Relaxed point defects in YRh (Pm-3m)

Each is one defect in a periodic cell, named by the atoms that it adds and removes. Nearby atoms may have rearranged, and its site needn't be the most stable one. Unless it was free, the lattice is the bulk crystal's, which may come from another functional.

V in place of one Y atom (Rh27VY26, net moment 2.5 μB), relaxed in r2SCAN:
54
Lattice="10.2484 0 0 0 10.2484 0 0 0 10.2484" pbc="T T T"
V 0.005 0.003 0.002
Y 3.353 0.002 0.002
Y 6.904 0.003 0.002
Y 0.004 3.351 0.002
Y 3.414 3.412 0.002
Y 6.843 3.412 0.002
Y 3.414 6.841 0.002
Y 6.844 6.842 0.002
Y 0.005 6.902 0.002
Rh 1.668 1.666 1.665
Rh 5.129 1.703 1.702
Rh 8.59 1.666 1.665
Rh 1.705 5.127 1.702
Rh 5.129 5.127 1.705
Rh 8.552 5.127 1.702
Rh 1.668 8.588 1.665
Rh 5.129 8.55 1.703
Rh 8.59 8.588 1.665
Y 0.005 0.003 3.35
Y 3.414 0.003 3.411
Y 6.843 0.003 3.411
Y 0.004 3.412 3.411
Y 3.417 3.415 3.414
Y 6.841 3.415 3.414
Y 0.005 6.841 3.411
Y 3.417 6.839 3.414
Y 6.841 6.839 3.414
Rh 1.705 1.703 5.126
Rh 5.129 1.705 5.126
Rh 8.552 1.703 5.126
Rh 1.707 5.127 5.126
Rh 5.129 5.127 5.126
Rh 8.55 5.127 5.126
Rh 5.129 8.548 5.126
Rh 1.705 8.55 5.126
Rh 8.552 8.55 5.126
Y 3.414 0.002 6.84
Y 6.844 0.003 6.841
Y 0.005 3.412 6.84
Y 3.417 3.415 6.838
Y 6.841 3.415 6.838
Y 0.005 6.842 6.841
Y 3.417 6.839 6.838
Y 6.841 6.839 6.838
Y 0.005 0.003 6.901
Rh 5.129 1.703 8.549
Rh 1.705 5.127 8.549
Rh 5.129 5.127 8.547
Rh 8.552 5.127 8.549
Rh 5.129 8.55 8.549
Rh 1.668 1.666 8.587
Rh 8.59 1.666 8.587
Rh 1.668 8.588 8.587
Rh 8.59 8.588 8.587
